Relaxed structures: P4/mmm BaNb4O6(001) on Pm-3m NbO(100)

1 cell of BaNb4O6(001) on 1 of NbO(100), with [010] along [010]; the film is strained by +0.7% and +0.7% in the plane and −0.4% along its normal. The learned potential PET-MAD placed the film on the substrate, for up to three pairs of terminations. DFT then relaxed up to 6 Å on each side of the interface, with the rest of the substrate held and the rest of the film rigid, and the same atoms of each slab alone.

The interface (2 Ba, 17 Nb and 21 O atoms), relaxed in r2SCAN+rVV10:
40
Lattice="4.2084 0 0 0 4.2084 0 0 0 40.32" pbc="T T F"
O 2.096 0.006 6.67
O 4.202 2.11 6.671
Nb 2.103 2.116 6.8
Nb 4.204 2.11 8.693
Nb 2.101 4.202 8.693
O 4.204 0.006 8.862
O 2.093 0.007 10.886
O 4.203 2.107 10.887
Nb 2.101 2.11 10.959
Nb 2.101 0.004 12.978
O 4.204 0.004 13.018
Nb 4.202 2.107 12.978
O 2.099 0.004 15.091
Nb 2.102 2.108 15.097
O 4.206 2.11 15.091
Nb 2.103 0.005 17.198
O 4.206 0.003 17.185
Nb 4.204 2.107 17.198
O 2.101 0.003 19.3
Nb 2.103 2.107 19.254
O 4.207 2.109 19.3
O 4.207 0.003 21.342
Nb 2.104 0.005 21.44
Nb 4.206 2.107 21.44
Nb 2.104 2.107 23.41
O 2.103 0.003 23.519
O 4.207 2.108 23.519
Ba 4.208 0.003 25.5
O 2.104 2.107 25.5
O 2.104 0.003 27.476
O 4.208 2.106 27.476
Nb 2.103 2.107 27.571
O 4.207 0.001 29.601
Nb 0.002 2.105 29.577
Nb 2.105 4.207 29.577
Nb 2.104 2.108 31.606
O 2.103 0.002 31.705
O 4.207 2.106 31.704
Ba 0.001 0.003 33.519
O 2.097 2.109 33.636

The strained slab of P4/mmm BaNb4O6(001) alone (2 Ba, 8 Nb and 12 O atoms), relaxed in r2SCAN+rVV10:
22
Lattice="4.2084 0 0 0 4.2084 0 0 0 28" pbc="T T F"
O 2.113 0.002 6.859
O 0.009 2.106 6.859
Nb 2.113 2.107 6.957
Nb 0.01 2.106 8.906
Nb 2.113 4.205 8.906
O 0.008 0.002 8.972
O 2.113 0.003 11.037
O 0.008 2.106 11.037
Nb 2.112 2.107 10.958
Ba 0.008 0.003 13.014
O 2.113 2.107 13.014
O 2.113 0.003 14.99
O 0.007 2.106 14.99
Nb 2.112 2.107 15.086
O 0.007 0.001 17.115
Nb 0.01 2.106 17.091
Nb 2.113 4.208 17.091
Nb 2.112 2.108 19.121
O 2.112 0.002 19.22
O 0.007 2.107 19.218
Ba 0.009 0.004 21.033
O 2.105 2.11 21.151

The interface (2 Ba, 17 Nb and 21 O atoms), relaxed in r2SCAN+rVV10:
40
Lattice="4.2084 0 0 0 4.2084 0 0 0 40.96" pbc="T T F"
O 4.2 0.013 6.804
Nb 4.202 2.119 7.364
Nb 2.091 4.194 7.365
Nb 2.103 2.11 9.254
O 2.093 0.004 9.417
O 4.205 2.092 9.417
O 4.205 0.001 11.515
Nb 0 2.104 11.543
Nb 2.103 4.193 11.543
O 0 2.091 13.64
Nb 2.104 2.103 13.573
O 2.106 4.206 13.64
O 0.001 4.203 15.658
Nb 4.207 2.1 15.777
Nb 2.105 4.202 15.777
Nb 2.105 2.099 17.746
O 0.001 2.097 17.857
O 2.105 4.203 17.857
O 2.107 2.1 19.834
Ba 0.002 4.203 19.844
O 0.003 2.099 21.805
O 2.107 4.204 21.805
Nb 2.107 2.1 21.896
Nb 0.004 2.1 23.909
O 0.004 4.204 23.899
Nb 2.108 4.204 23.909
Nb 2.108 2.1 25.917
O 0.005 2.098 26.012
O 2.103 4.204 26.012
O 2.108 2.1 27.989
Ba 0.003 4.204 27.988
O 0.002 2.095 29.95
O 2.107 4.203 29.949
Nb 2.108 2.099 30.028
O 0.004 4.201 32.007
Nb 0.001 2.097 32.104
Nb 2.11 4.193 32.103
Nb 2.113 2.105 34.029
O 0.001 2.098 34.151
O 2.104 4.203 34.153

The strained slab of P4/mmm BaNb4O6(001) alone (2 Ba, 8 Nb and 12 O atoms), relaxed in r2SCAN+rVV10:
22
Lattice="4.2084 0 0 0 4.2084 0 0 0 28" pbc="T T F"
O 2.106 2.102 6.839
Ba 0.005 4.202 6.996
O 0.004 2.099 8.792
O 2.109 4.204 8.792
Nb 2.108 2.1 8.861
Nb 0.006 2.1 10.914
O 0.004 4.204 10.893
Nb 2.109 4.203 10.914
Nb 2.109 2.1 12.915
O 0.006 2.099 13.01
O 2.105 4.205 13.01
O 2.109 2.1 14.986
Ba 0.004 4.204 14.986
O 0.004 2.095 16.948
O 2.108 4.204 16.947
Nb 2.11 2.099 17.026
O 0.005 4.201 19.005
Nb 0.002 2.098 19.102
Nb 2.111 4.194 19.101
Nb 2.115 2.106 21.027
O 0.002 2.098 21.149
O 2.106 4.204 21.151
